Relaxed point defects in ZrSe6In4 (P-3m1)

Each is one defect in a periodic cell, named by the atoms that it adds and removes. Nearby atoms may have rearranged, and its site needn't be the most stable one. Unless it was free, the lattice is the bulk crystal's, which may come from another functional.

One In vacancy (In27Se42Zr7, charge +1), relaxed in r2SCAN+rVV10:
76
Lattice="7.8835 6.8273 0 9.8544 -3.4136 0 -3.9417 0 -23.1877" pbc="T T T"
Se 2.056 -1.156 -21.693
Se 5.99 -1.154 -21.724
Se 0.053 2.266 -21.708
Se 4.002 2.257 -21.721
Se 7.942 2.263 -21.72
Se 11.892 2.273 -21.7
Se 5.974 5.682 -21.702
Se 5.763 1.078 -18.678
Se 9.788 1.215 -18.668
Se 4.01 4.585 -18.684
Se 4.595 -2.115 -18.555
Se 1.764 1.228 -18.633
Se 7.947 4.763 -18.595
In 7.652 2.339 -17.534
In 2.227 -1.066 -17.387
In 9.529 -1.07 -17.424
In 3.908 2.276 -17.43
In 11.89 2.338 -17.439
Se 6.748 -1.97 -17.272
In 5.835 5.734 -17.221
In 7.836 2.262 -14.754
In 3.833 2.251 -14.651
In 2.009 -1.156 -14.609
In 9.666 -1.182 -14.598
In 11.856 2.253 -14.647
In 5.866 5.563 -14.45
Se 9.791 1.129 -13.401
Se 1.864 1.13 -13.341
Se 7.94 4.478 -13.296
Se 5.868 1.35 -13.188
Se 3.841 4.482 -13.206
Se 11.59 4.367 -13.056
Se 8.064 -2.462 -12.983
In 5.878 -1.166 -12.806
Se 1.967 -1.13 -10.062
Se 9.894 -1.144 -10.052
Se 3.938 2.26 -10.059
Se 7.926 2.254 -10.071
Se 5.917 -1.152 -9.987
Se 11.83 2.233 -10.045
Se 5.915 5.634 -10.047
In 7.976 -2.337 -8.738
In 1.993 1.127 -8.701
In 9.859 1.112 -8.701
In 5.934 1.222 -8.73
In 3.939 4.528 -8.707
In 7.904 4.527 -8.733
In 11.749 4.493 -8.726
In 7.909 -2.295 -5.947
In 1.996 1.123 -5.921
In 5.931 1.129 -5.94
In 9.873 1.121 -5.922
In 13.818 1.117 -5.928
In 7.908 4.534 -5.945
In 11.841 4.534 -5.938
Se 5.937 -1.158 -4.655
Se 9.871 -1.164 -4.625
Se 3.969 2.256 -4.618
Se 7.898 2.26 -4.629
Se 11.85 2.259 -4.626
Se 5.94 5.672 -4.637
Se 9.875 5.664 -4.627
Se 7.952 -2.284 -1.529
Se 2.053 1.129 -1.523
Se 5.979 1.129 -1.511
Se 9.925 1.145 -1.53
Se 13.873 1.135 -1.524
Se 7.945 4.549 -1.524
Se 11.898 4.55 -1.513
Zr 0.069 0 -0.031
Zr 4.011 -0.008 -0.014
Zr 7.961 -0.01 -0.03
Zr 11.892 0.003 -0.04
Zr 5.986 3.408 -0.013
Zr 9.908 3.415 -0.018
Zr 13.858 3.404 -0.025

One In vacancy (In27Se42Zr7, charge +3), relaxed in r2SCAN+rVV10:
76
Lattice="7.8835 6.8273 0 9.8544 -3.4136 0 -3.9417 0 -23.1877" pbc="T T T"
Zr 3.994 0.043 -23.171
Zr 2.014 3.511 -23.184
Se 2.002 -1.088 -21.693
Se 5.973 -1.053 -21.674
Se 0.023 2.348 -21.692
Se 3.99 2.316 -21.693
Se 7.898 2.295 -21.725
Se 11.819 2.366 -21.648
Se 5.949 5.786 -21.614
In 5.979 5.414 -18.975
Se 4.295 -2.002 -18.778
Se 3.727 4.137 -18.785
Se 1.745 0.953 -18.681
Se 8.12 4.004 -18.738
Se 9.797 0.833 -18.593
In 7.632 1.694 -17.466
In 11.909 2.371 -17.525
In 2.051 -1.331 -17.447
Se 5.496 -0.148 -17.445
In 3.773 1.924 -17.275
Se -2.214 0.432 -17.152
In 0.024 2.074 -17.071
In 5.826 6.018 -14.813
In 2.095 -1.013 -14.681
In 7.737 2.118 -14.68
In 11.78 2.446 -14.742
In 3.878 2.293 -14.513
In 9.938 -1.025 -14.337
Se 7.776 4.622 -13.83
Se 3.948 4.743 -13.532
Se 9.837 1.355 -13.309
Se 2.014 1.114 -13.114
Se 11.572 4.483 -13.075
Se 8.065 -2.323 -13.025
Se 5.876 1.511 -12.978
In 5.859 -1.048 -12.642
Se 1.966 -1.058 -10.05
Se 9.9 -1.067 -10.057
Se 7.936 2.342 -10.062
Se 11.843 2.312 -10.061
Se 3.945 2.351 -10.054
Se 5.925 5.711 -10.078
Se 5.918 -1.079 -9.922
In 8.009 -2.288 -8.729
In 2.002 1.208 -8.698
In 9.875 1.192 -8.705
In 5.94 1.333 -8.709
In 11.723 4.547 -8.702
In 3.956 4.628 -8.712
In 7.896 4.614 -8.723
In 7.914 -2.217 -5.937
In 1.996 1.204 -5.914
In 5.932 1.216 -5.92
In 9.877 1.204 -5.922
In 13.819 1.207 -5.928
In 7.905 4.62 -5.935
In 11.831 4.608 -5.916
Se 5.935 -1.079 -4.653
Se 9.872 -1.078 -4.618
Se 3.965 2.344 -4.61
Se 7.906 2.344 -4.619
Se 11.849 2.334 -4.611
Se 9.871 5.75 -4.612
Se 5.937 5.753 -4.623
Se 7.901 -2.201 -1.515
Se 1.995 1.145 -1.478
Se 5.975 1.224 -1.489
Se 9.885 1.187 -1.533
Se 13.859 1.21 -1.519
Se 11.822 4.648 -1.473
Se 7.932 4.664 -1.441
Zr 11.889 0.026 -0.072
Zr 9.785 -3.287 0
Zr 4.06 0.125 -0.027
Zr 9.882 3.377 -0.039
Zr 13.771 3.475 -0.034

One In vacancy (In27Se42Zr7, charge -1), relaxed in r2SCAN+rVV10:
76
Lattice="7.8835 6.8273 0 9.8544 -3.4136 0 -3.9417 0 -23.1877" pbc="T T T"
Zr 0.004 0.001 -23.161
Zr 1.971 3.413 -23.16
Zr 5.912 3.417 -23.16
Zr 9.854 3.412 -23.161
Zr 5.912 -3.398 -23.147
Zr 3.955 -0.004 -23.145
Zr 7.873 -0.009 -23.147
Se 1.974 -1.145 -21.668
Se -0.008 2.268 -21.666
Se 3.943 2.271 -21.666
Se 7.874 2.268 -21.67
Se 11.82 2.278 -21.668
Se 5.909 5.693 -21.67
Se 5.908 -1.14 -21.63
Se 1.935 1.141 -18.655
Se 9.877 1.159 -18.67
Se 3.974 4.534 -18.664
Se 7.89 4.552 -18.708
Se 7.609 -2.156 -17.973
Se 4.187 -2.104 -17.968
Se 5.924 0.851 -17.974
In 1.876 -1.11 -17.266
In 11.852 2.199 -17.271
In 0.042 2.327 -17.27
In 3.87 2.3 -17.27
In 7.964 2.332 -17.28
In 5.943 5.59 -17.268
In 5.902 -1.152 -15.882
In 1.868 -1.117 -14.498
In 9.899 -1.091 -14.502
In 11.849 2.195 -14.498
In 3.868 2.303 -14.503
In 7.963 2.335 -14.502
In 5.94 5.582 -14.506
Se 7.608 -2.161 -13.804
Se 4.183 -2.107 -13.802
Se 5.923 0.847 -13.808
Se 1.937 1.136 -13.113
Se 9.868 1.16 -13.102
Se 3.975 4.533 -13.1
Se 7.881 4.546 -13.053
Se 5.921 -1.145 -10.075
Se 1.991 -1.154 -10.035
Se 9.85 -1.152 -10.036
Se 3.957 2.259 -10.037
Se 7.872 2.26 -10.035
Se 11.831 2.283 -10.041
Se 5.919 5.7 -10.038
In 7.871 -2.266 -8.72
In 1.976 1.13 -8.734
In 5.914 1.111 -8.721
In 9.858 1.135 -8.738
In 7.887 4.548 -8.737
In 3.948 4.55 -8.743
In 11.853 4.558 -8.723
In 13.799 1.137 -5.953
In 7.879 -2.274 -5.932
In 1.972 1.137 -5.945
In 5.915 1.133 -5.934
In 9.857 1.137 -5.949
In 7.887 4.549 -5.947
In 11.831 4.552 -5.935
Se 5.913 -1.142 -4.604
Se 9.859 -1.14 -4.622
Se 3.942 2.274 -4.623
Se 7.89 2.272 -4.622
Se 11.83 2.266 -4.624
Se 5.916 5.68 -4.624
Se 9.855 5.686 -4.621
Se 7.886 -2.269 -1.477
Se 1.975 1.142 -1.479
Se 5.924 1.14 -1.473
Se 9.858 1.145 -1.476
Se 13.792 1.138 -1.471
Se 7.882 4.568 -1.47
Se 11.827 4.559 -1.481

One In vacancy (In27Se42Zr7, charge +2, atomic moments summing to 0.6 μB), relaxed in r2SCAN+rVV10:
76
Lattice="7.8835 6.8273 0 9.8544 -3.4136 0 -3.9417 0 -23.1877" pbc="T T T"
Zr 5.853 -3.315 -23.183
Zr 5.936 3.375 -23.183
Zr 3.984 0.029 -23.148
Se 1.993 -1.109 -21.691
Se 5.947 -1.087 -21.656
Se 0.026 2.33 -21.682
Se 3.971 2.3 -21.687
Se 7.898 2.287 -21.696
Se 11.806 2.329 -21.693
Se 5.934 5.777 -21.585
Se 4.077 -2.416 -18.855
In 5.905 5.45 -18.889
Se 3.694 4.144 -18.804
Se 8.082 4.12 -18.707
Se 9.725 0.763 -18.588
Se 1.742 0.947 -18.643
Se 5.684 0.237 -17.872
In 2.16 -1.351 -17.467
In 11.755 2.202 -17.518
In 7.651 1.838 -17.425
In 3.849 1.948 -17.342
Se -2.306 0.493 -17.087
In -0.017 2.038 -17.053
In 5.843 6.034 -14.784
In 2.112 -0.984 -14.703
In 7.868 2.227 -14.673
In 11.794 2.376 -14.74
In 3.906 2.311 -14.59
In 9.96 -0.999 -14.321
Se 7.816 4.708 -13.731
Se 3.986 4.735 -13.509
Se 9.881 1.35 -13.215
Se 2.066 1.143 -13.128
Se 11.62 4.486 -13.126
Se 8.087 -2.299 -12.993
Se 5.921 1.533 -13.049
In 5.884 -1.009 -12.746
Se 1.967 -1.062 -10.051
Se 7.935 2.345 -10.052
Se 11.849 2.316 -10.051
Se 5.925 5.712 -10.059
Se 5.916 -1.069 -9.962
Se 9.901 -1.063 -10.038
Se 3.946 2.356 -10.041
In 7.983 -2.27 -8.737
In 2.004 1.203 -8.697
In 9.879 1.202 -8.699
In 5.94 1.315 -8.714
In 3.955 4.628 -8.697
In 7.9 4.616 -8.716
In 11.744 4.563 -8.714
In 7.909 -2.215 -5.943
In 1.994 1.2 -5.914
In 5.931 1.213 -5.923
In 9.876 1.205 -5.917
In 13.818 1.204 -5.915
In 7.903 4.619 -5.928
In 11.831 4.611 -5.924
Se 5.933 -1.08 -4.646
Se 9.87 -1.081 -4.616
Se 3.963 2.336 -4.605
Se 7.901 2.342 -4.611
Se 11.847 2.339 -4.606
Se 9.871 5.748 -4.607
Se 5.938 5.758 -4.616
Se 7.898 -2.215 -1.498
Se 1.991 1.141 -1.467
Se 5.956 1.186 -1.488
Se 9.884 1.18 -1.497
Se 13.833 1.181 -1.51
Se 11.801 4.631 -1.461
Se 7.939 4.637 -1.439
Zr 11.869 0.009 -0.026
Zr 4.044 0.101 -0.004
Zr 5.949 3.482 -0.005
Zr 13.766 3.453 -0.027

One Zr vacancy (In28Se42Zr6, charge -2, atomic moments summing to 1.2 μB), relaxed in r2SCAN+rVV10:
76
Lattice="7.8835 6.8273 0 9.8544 -3.4136 0 -3.9417 0 -23.1877" pbc="T T T"
Zr 3.932 -0.041 -23.153
Zr 9.877 3.345 -23.124
Zr 2.004 3.443 -23.14
Se 5.872 -1.069 -21.755
Se 6 5.628 -21.756
Se 1.926 -1.138 -21.661
Se 7.853 2.22 -21.67
Se 11.758 2.246 -21.721
Se -0.026 2.257 -21.67
Se 3.948 2.307 -21.649
Se 3.937 -2.263 -18.678
Se 7.876 -2.262 -18.672
Se 5.904 1.147 -18.673
Se 1.964 1.153 -18.662
Se 9.85 1.153 -18.678
Se 3.94 4.567 -18.675
Se 7.872 4.561 -18.67
In 1.967 -1.133 -17.374
In 5.905 -1.132 -17.369
In -0.009 2.29 -17.37
In 3.939 2.289 -17.37
In 7.878 2.277 -17.372
In 11.823 2.285 -17.376
In 5.906 5.701 -17.367
In 1.969 -1.133 -14.583
In 5.911 -1.132 -14.578
In 9.85 -1.129 -14.581
In 3.943 2.285 -14.581
In 7.883 2.281 -14.581
In 11.823 2.284 -14.585
In 5.908 5.698 -14.577
Se 1.967 1.149 -13.251
Se 7.881 -2.263 -13.242
Se 5.91 1.148 -13.245
Se 9.854 1.15 -13.246
Se 3.935 4.565 -13.244
Se 7.879 4.563 -13.247
Se 11.821 4.562 -13.246
Se 1.974 -1.151 -9.94
Se 5.916 -1.151 -9.938
Se 9.86 -1.152 -9.941
Se 3.941 2.261 -9.94
Se 7.885 2.263 -9.941
Se 11.828 2.262 -9.934
Se 5.914 5.675 -9.944
In 7.887 -2.286 -8.609
In 1.972 1.128 -8.601
In 5.912 1.131 -8.605
In 9.852 1.128 -8.605
In 3.945 4.541 -8.605
In 7.884 4.544 -8.608
In 11.826 4.545 -8.602
In 7.889 -2.289 -5.819
In 1.972 1.127 -5.81
In 5.917 1.135 -5.814
In 9.855 1.123 -5.816
In 13.804 1.122 -5.816
In 7.89 4.544 -5.817
In 11.828 4.545 -5.812
Se 9.855 -1.155 -4.511
Se 5.923 -1.149 -4.516
Se 3.945 2.259 -4.508
Se 7.89 2.266 -4.513
Se 11.83 2.258 -4.525
Se 5.919 5.674 -4.514
Se 9.858 5.676 -4.508
Se 9.842 1.101 -1.532
Se 2.03 1.163 -1.467
Se 5.938 1.191 -1.522
Se 13.819 1.157 -1.51
Se 11.86 4.551 -1.52
Se 7.794 -2.216 -1.432
Se 7.916 4.483 -1.432
Zr 3.914 0.072 -0.062
Zr 11.788 -0.036 -0.045
Zr 9.854 3.451 -0.032

One Zr vacancy (In28Se42Zr6, charge -4), relaxed in r2SCAN+rVV10:
76
Lattice="7.8835 6.8273 0 9.8544 -3.4136 0 -3.9417 0 -23.1877" pbc="T T T"
Zr 7.801 -0.052 -23.182
Zr 9.959 3.368 -23.165
Zr 5.905 3.524 -23.181
Se 1.988 -1.147 -21.672
Se 5.903 -0.995 -21.671
Se 11.712 2.199 -21.659
Se -0.023 2.25 -21.681
Se 3.935 2.293 -21.679
Se 7.883 2.267 -21.711
Se 6.036 5.624 -21.662
Se 3.942 -2.256 -18.81
Se 7.887 -2.255 -18.814
Se 1.972 1.156 -18.773
Se 5.918 1.158 -18.826
Se 9.853 1.159 -18.826
Se 3.943 4.569 -18.81
Se 7.885 4.561 -18.824
In 1.966 -1.142 -17.51
In 5.916 -1.117 -17.526
In -0.01 2.306 -17.509
In 3.965 2.294 -17.509
In 7.887 2.286 -17.509
In 11.822 2.288 -17.528
In 5.923 5.703 -17.531
In 1.97 -1.127 -14.711
In 5.91 -1.123 -14.723
In 9.855 -1.126 -14.711
In 3.946 2.286 -14.712
In 7.882 2.288 -14.709
In 11.823 2.285 -14.725
In 5.918 5.7 -14.728
Se 7.877 -2.262 -13.367
Se 5.911 1.149 -13.352
Se 1.971 1.155 -13.358
Se 9.857 1.155 -13.357
Se 3.943 4.572 -13.369
Se 7.879 4.573 -13.355
Se 11.827 4.564 -13.364
Se 1.968 -1.151 -9.822
Se 5.915 -1.16 -9.831
Se 9.851 -1.159 -9.816
Se 3.937 2.257 -9.828
Se 7.883 2.263 -9.833
Se 11.824 2.258 -9.828
Se 5.918 5.674 -9.819
In 7.876 -2.288 -8.458
In 1.971 1.127 -8.461
In 5.912 1.124 -8.476
In 9.849 1.127 -8.473
In 3.94 4.538 -8.474
In 7.884 4.535 -8.464
In 11.824 4.54 -8.474
In 7.87 -2.291 -5.655
In 1.972 1.125 -5.658
In 5.906 1.127 -5.677
In 9.828 1.119 -5.676
In 13.804 1.106 -5.677
In 7.878 4.528 -5.661
In 11.827 4.554 -5.676
Se 9.851 -1.157 -4.377
Se 5.908 -1.148 -4.362
Se 3.941 2.253 -4.359
Se 7.875 2.254 -4.36
Se 11.821 2.256 -4.414
Se 5.908 5.667 -4.372
Se 9.851 5.668 -4.377
Se 7.759 -2.213 -1.527
Se 5.908 1.143 -1.481
Se 9.858 1.113 -1.501
Se 2.078 1.209 -1.53
Se 13.819 1.162 -1.5
Se 7.887 4.408 -1.518
Se 11.8 4.561 -1.51
Zr 7.881 -0.116 -0.006
Zr 3.834 0.046 -0.02
Zr 5.997 3.457 -0.003

One Zr vacancy (In28Se42Zr6, charge -1, atomic moments summing to 1.9 μB), relaxed in r2SCAN+rVV10:
76
Lattice="7.8835 6.8273 0 9.8544 -3.4136 0 -3.9417 0 -23.1877" pbc="T T T"
Zr -0.019 0.02 -23.174
Zr 3.929 -0.022 -23.183
Zr 1.988 3.413 -23.171
Se 5.914 -1.136 -21.8
Se 11.818 2.26 -21.774
Se 1.958 -1.15 -21.673
Se -0.012 2.275 -21.669
Se 3.938 2.266 -21.668
Se 7.885 2.266 -21.674
Se 5.966 5.642 -21.747
Se 3.939 -2.269 -18.663
Se 7.878 -2.266 -18.665
Se 1.97 1.148 -18.653
Se 5.909 1.138 -18.665
Se 9.865 1.157 -18.666
Se 3.941 4.564 -18.663
Se 7.869 4.565 -18.663
In 1.967 -1.136 -17.357
In 5.91 -1.138 -17.35
In -0.005 2.285 -17.36
In 3.944 2.285 -17.355
In 7.882 2.279 -17.364
In 11.832 2.284 -17.346
In 5.906 5.7 -17.348
In 1.968 -1.135 -14.569
In 5.909 -1.137 -14.562
In 9.848 -1.132 -14.57
In 3.941 2.282 -14.567
In 7.882 2.277 -14.572
In 11.824 2.282 -14.559
In 5.905 5.696 -14.561
Se 7.881 -2.265 -13.234
Se 1.965 1.148 -13.246
Se 5.911 1.147 -13.241
Se 9.849 1.146 -13.24
Se 3.937 4.559 -13.232
Se 7.879 4.558 -13.244
Se 11.818 4.563 -13.234
Se 1.976 -1.152 -9.952
Se 9.858 -1.148 -9.954
Se 5.914 5.676 -9.952
Se 5.916 -1.147 -9.942
Se 3.946 2.265 -9.947
Se 7.884 2.264 -9.944
Se 11.829 2.263 -9.94
In 7.89 -2.284 -8.625
In 1.971 1.129 -8.627
In 5.912 1.134 -8.614
In 9.853 1.128 -8.619
In 3.947 4.543 -8.616
In 7.886 4.548 -8.624
In 11.827 4.546 -8.617
In 7.889 -2.289 -5.838
In 1.962 1.128 -5.84
In 5.912 1.132 -5.822
In 9.851 1.127 -5.831
In 13.799 1.128 -5.827
In 7.884 4.549 -5.835
In 11.827 4.548 -5.829
Se 5.925 -1.154 -4.523
Se 9.853 -1.153 -4.523
Se 3.929 2.256 -4.52
Se 7.884 2.274 -4.521
Se 11.824 2.263 -4.533
Se 5.916 5.678 -4.521
Se 9.855 5.681 -4.523
Se 5.906 1.146 -1.512
Se 9.854 1.147 -1.517
Se 13.804 1.138 -1.517
Se 11.834 4.563 -1.512
Se 7.828 -2.231 -1.437
Se 1.971 1.152 -1.409
Se 7.877 4.549 -1.386
Zr 11.804 0.001 -0.014
Zr 9.861 3.436 -0.004
Zr 13.81 3.394 -0.012

One interstitial In atom (In29Se42Zr7, charge +1), relaxed in r2SCAN+rVV10:
78
Lattice="7.8835 6.8273 0 9.8544 -3.4136 0 -3.9417 0 -23.1877" pbc="T T T"
Zr 5.914 -3.412 -23.183
Se 1.968 -1.146 -21.705
Se 5.907 -1.142 -21.692
Se -0.003 2.273 -21.702
Se 3.94 2.269 -21.701
Se 7.881 2.27 -21.71
Se 11.82 2.271 -21.7
Se 5.909 5.68 -21.697
Se 1.978 1.144 -18.778
Se 3.943 -2.252 -18.724
Se 7.908 -2.27 -18.733
Se 5.944 1.157 -18.741
Se 9.837 1.163 -18.747
Se 3.944 4.543 -18.724
Se 7.884 4.53 -18.747
In 1.945 -1.12 -17.458
In 5.933 -1.123 -17.459
In 3.946 2.246 -17.452
In 0.034 2.296 -17.462
In 11.82 2.279 -17.466
In 5.929 5.685 -17.457
In 7.891 2.28 -17.384
In 1.872 -1.069 -14.684
In 5.949 -1.082 -14.695
In 9.965 -1.055 -14.688
In 3.978 2.155 -14.676
In 11.799 2.265 -14.703
In 5.977 5.667 -14.693
In 7.896 2.287 -14.593
Se 7.961 -2.24 -13.42
Se 3.961 4.499 -13.433
Se 11.795 4.601 -13.441
Se 5.938 1.122 -13.265
Se 1.977 1.158 -13.289
Se 9.887 1.17 -13.28
Se 7.885 4.567 -13.268
In 13.795 3.41 -11.595
Se 1.965 -1.158 -9.921
Se 9.816 -1.172 -9.912
Se 3.909 2.287 -9.919
Se 7.872 2.251 -9.906
Se 5.89 -1.088 -9.76
Se 11.743 2.237 -9.769
Se 5.937 5.637 -9.748
In 1.949 1.123 -8.595
In 7.904 -2.267 -8.488
In 9.737 1.052 -8.504
In 5.874 1.257 -8.513
In 3.9 4.495 -8.491
In 7.977 4.477 -8.51
In 11.759 4.571 -8.496
In 1.963 1.128 -5.804
In 7.889 -2.283 -5.726
In 9.819 1.114 -5.729
In 13.776 1.115 -5.727
In 5.902 1.163 -5.735
In 7.913 4.527 -5.736
In 11.805 4.552 -5.732
Se 5.908 -1.137 -4.466
Se 11.8 2.264 -4.458
Se 5.915 5.66 -4.47
Se 9.873 -1.167 -4.444
Se 3.907 2.251 -4.443
Se 7.873 2.265 -4.413
Se 9.851 5.707 -4.441
Se 7.89 -2.272 -1.492
Se 1.973 1.14 -1.488
Se 5.914 1.139 -1.486
Se 9.858 1.141 -1.493
Se 13.799 1.138 -1.491
Se 7.886 4.563 -1.488
Se 11.826 4.557 -1.491
Zr 3.938 0 0.002
Zr 7.885 -0.002 -0.001
Zr 11.822 -0.004 -0.002
Zr 5.916 3.414 -0.001
Zr 9.853 3.411 -0.005
Zr 13.797 3.412 -0.009

One interstitial In atom (In29Se42Zr7, charge +3), relaxed in r2SCAN+rVV10:
78
Lattice="7.8835 6.8273 0 9.8544 -3.4136 0 -3.9417 0 -23.1877" pbc="T T T"
Zr 5.912 3.411 -23.184
Se 1.966 -1.14 -21.694
Se 5.91 -1.144 -21.696
Se -0.003 2.266 -21.695
Se 3.937 2.267 -21.691
Se 7.881 2.27 -21.69
Se 11.82 2.272 -21.693
Se 5.912 5.685 -21.689
Se 3.932 -2.247 -18.713
Se 7.909 -2.248 -18.707
Se 9.815 1.121 -18.67
Se 5.91 1.194 -18.68
Se 3.937 4.536 -18.703
Se 7.932 4.542 -18.674
Se 1.968 1.155 -18.601
In 5.918 -1.115 -17.469
In 11.812 2.284 -17.479
In 5.926 5.692 -17.485
In 1.995 -1.147 -17.353
In -0.022 2.28 -17.34
In 3.955 2.298 -17.347
In 7.88 2.281 -17.337
In 5.916 -1.05 -14.704
In 11.751 2.263 -14.715
In 5.971 5.657 -14.721
In 1.873 -1.094 -14.547
In 9.938 -1.063 -14.534
In 3.961 2.165 -14.542
In 7.877 2.283 -14.546
Se 3.936 4.626 -13.36
Se 7.816 -2.305 -13.335
Se 11.883 4.536 -13.33
Se 1.97 1.145 -13.159
Se 5.932 1.108 -13.186
Se 9.878 1.19 -13.198
Se 7.832 4.571 -13.205
In 13.792 3.407 -11.596
Se 2.019 -1.16 -9.985
Se 9.831 -1.191 -9.994
Se 3.919 2.301 -10.002
Se 7.879 2.262 -10.029
Se 11.888 2.302 -9.851
Se 5.852 5.699 -9.862
Se 5.917 -1.219 -9.833
In 9.766 1.059 -8.653
In 1.974 1.128 -8.643
In 5.888 1.241 -8.644
In 7.98 4.503 -8.646
In 7.958 -2.265 -8.481
In 3.936 4.459 -8.483
In 11.763 4.582 -8.467
In 1.971 1.125 -5.85
In 9.872 1.13 -5.85
In 5.894 1.111 -5.84
In 7.856 4.559 -5.838
In 7.894 -2.286 -5.718
In 13.791 1.109 -5.717
In 11.804 4.544 -5.704
Se 7.883 2.257 -4.591
Se 5.913 -1.128 -4.489
Se 9.891 -1.125 -4.521
Se 3.94 2.214 -4.507
Se 11.797 2.242 -4.483
Se 5.921 5.661 -4.479
Se 9.801 5.693 -4.511
Se 7.887 -2.275 -1.498
Se 1.974 1.141 -1.5
Se 5.918 1.145 -1.502
Se 9.854 1.144 -1.495
Se 13.8 1.143 -1.498
Se 7.887 4.549 -1.495
Se 11.826 4.554 -1.504
Zr 3.944 0 -0.008
Zr 7.882 0 -0.002
Zr 11.826 0 -0.002
Zr 5.912 3.41 -0.001
Zr 13.792 3.415 -0.001
Zr 7.885 6.823 -0.002

One interstitial In atom (In29Se42Zr7, charge +2, atomic moments summing to 0.7 μB), loosely relaxed in r2SCAN+rVV10:
78
Lattice="7.8835 6.8273 0 9.8544 -3.4136 0 -3.9417 0 -23.1877" pbc="T T T"
Se 1.966 -1.147 -21.701
Se 5.908 -1.143 -21.707
Se -0.005 2.267 -21.698
Se 3.938 2.271 -21.699
Se 7.877 2.27 -21.698
Se 11.817 2.27 -21.701
Se 5.913 5.682 -21.697
Se 7.911 -2.256 -18.741
Se 3.943 -2.248 -18.74
Se 9.831 1.145 -18.733
Se 1.977 1.153 -18.715
Se 5.932 1.174 -18.731
Se 3.947 4.543 -18.734
Se 7.913 4.541 -18.732
In 5.929 -1.117 -17.479
In 11.821 2.283 -17.493
In 5.934 5.693 -17.488
In 1.977 -1.13 -17.431
In 0.009 2.292 -17.427
In 3.956 2.274 -17.425
In 7.891 2.285 -17.384
In 5.942 -1.063 -14.713
In 11.78 2.263 -14.728
In 5.985 5.665 -14.722
In 1.884 -1.08 -14.637
In 9.954 -1.063 -14.633
In 3.975 2.167 -14.632
In 7.892 2.287 -14.592
Se 7.895 -2.273 -13.386
Se 3.956 4.568 -13.413
Se 11.847 4.568 -13.4
Se 9.884 1.178 -13.262
Se 7.871 4.568 -13.256
Se 5.939 1.122 -13.245
Se 1.981 1.153 -13.246
In 13.794 3.408 -11.596
Se 1.983 -1.157 -9.931
Se 9.823 -1.178 -9.929
Se 3.912 2.289 -9.937
Se 7.874 2.258 -9.948
Se 5.899 -1.156 -9.781
Se 11.812 2.269 -9.8
Se 5.886 5.669 -9.791
In 1.957 1.125 -8.592
In 9.751 1.061 -8.557
In 5.882 1.245 -8.558
In 7.968 4.491 -8.557
In 7.928 -2.266 -8.467
In 3.911 4.476 -8.469
In 11.754 4.573 -8.467
In 1.962 1.124 -5.801
In 5.892 1.133 -5.764
In 9.843 1.119 -5.764
In 7.875 4.54 -5.764
In 7.887 -2.287 -5.703
In 13.778 1.109 -5.703
In 11.799 4.544 -5.702
Se 5.903 -1.138 -4.458
Se 9.875 -1.149 -4.459
Se 3.919 2.232 -4.452
Se 7.872 2.257 -4.479
Se 5.911 5.66 -4.452
Se 9.82 5.696 -4.456
Se 11.796 2.252 -4.448
Se 7.886 -2.275 -1.486
Se 1.972 1.142 -1.488
Se 5.914 1.144 -1.496
Se 9.855 1.14 -1.488
Se 13.802 1.141 -1.496
Se 7.884 4.55 -1.488
Se 11.825 4.557 -1.497
Zr 3.943 0 -0.004
Zr 7.877 0.002 -0.002
Zr 11.828 0.001 -0.002
Zr 5.91 3.409 -0.001
Zr 9.855 3.411 -0.001
Zr 13.79 3.411 -0.005
Zr 7.885 6.821 0.001

One interstitial Zr atom (In28Se42Zr8, charge +2), loosely relaxed in r2SCAN+rVV10:
78
Lattice="7.8835 6.8273 0 9.8544 -3.4136 0 -3.9417 0 -23.1877" pbc="T T T"
Se 1.959 -1.136 -21.675
Se 5.871 -1.135 -21.667
Se 0.017 2.283 -21.68
Se 3.931 2.259 -21.671
Se 7.906 2.251 -21.724
Se 11.824 2.276 -21.661
Se 5.904 5.628 -21.671
Zr 13.821 3.414 -20.282
Se 1.967 1.146 -18.664
Se 7.862 -2.297 -18.57
Se 5.934 1.119 -18.633
Se 9.864 1.164 -18.629
Se 7.86 4.546 -18.63
Se 3.994 -2.3 -18.544
Se 3.94 4.609 -18.532
In 1.885 -1.098 -17.291
In 3.957 2.17 -17.289
In 0.093 2.344 -17.271
In 7.886 2.275 -17.276
In 5.936 -1.077 -17.176
In 11.761 2.251 -17.159
In 5.976 5.659 -17.167
In 1.991 -1.149 -14.492
In 9.834 -1.144 -14.474
In 3.94 2.303 -14.492
In 7.879 2.277 -14.491
In 5.918 -1.132 -14.395
In 11.814 2.272 -14.383
In 5.917 5.69 -14.386
Se 1.972 1.141 -13.221
Se 9.821 1.124 -13.161
Se 5.897 1.177 -13.176
Se 7.919 4.547 -13.172
Se 7.897 -2.262 -13.13
Se 3.94 4.538 -13.136
Se 11.813 4.568 -13.14
Se 1.971 -1.144 -10.026
Se 5.916 -1.146 -10.029
Se 9.859 -1.148 -10.024
Se 3.941 2.267 -10.03
Se 7.886 2.268 -10.027
Se 11.827 2.268 -10.028
Se 5.916 5.68 -10.024
In 7.885 -2.279 -8.705
In 1.975 1.133 -8.703
In 5.912 1.136 -8.712
In 9.856 1.133 -8.707
In 3.942 4.546 -8.707
In 7.886 4.547 -8.704
In 11.826 4.549 -8.709
In 7.882 -2.279 -5.919
In 1.968 1.132 -5.919
In 5.908 1.136 -5.929
In 9.857 1.13 -5.922
In 13.793 1.138 -5.922
In 7.885 4.549 -5.919
In 11.815 4.548 -5.925
Se 5.903 -1.145 -4.616
Se 9.855 -1.147 -4.603
Se 3.94 2.271 -4.609
Se 7.884 2.264 -4.614
Se 11.824 2.27 -4.604
Se 5.912 5.681 -4.608
Se 9.853 5.682 -4.598
Se 7.829 -2.285 -1.573
Se 7.857 4.497 -1.563
Se 5.907 1.116 -1.509
Se 9.845 1.087 -1.497
Se 1.989 1.158 -1.51
Se 13.857 1.172 -1.491
Se 11.765 4.584 -1.485
Zr 11.954 0.052 -0.087
Zr 13.71 3.529 -0.073
Zr 7.872 6.823 -0.122
Zr 7.852 -0.053 -0.023
Zr 3.948 0.08 -0.022
Zr 9.813 3.303 -0.037
Zr 5.99 3.357 -0.024
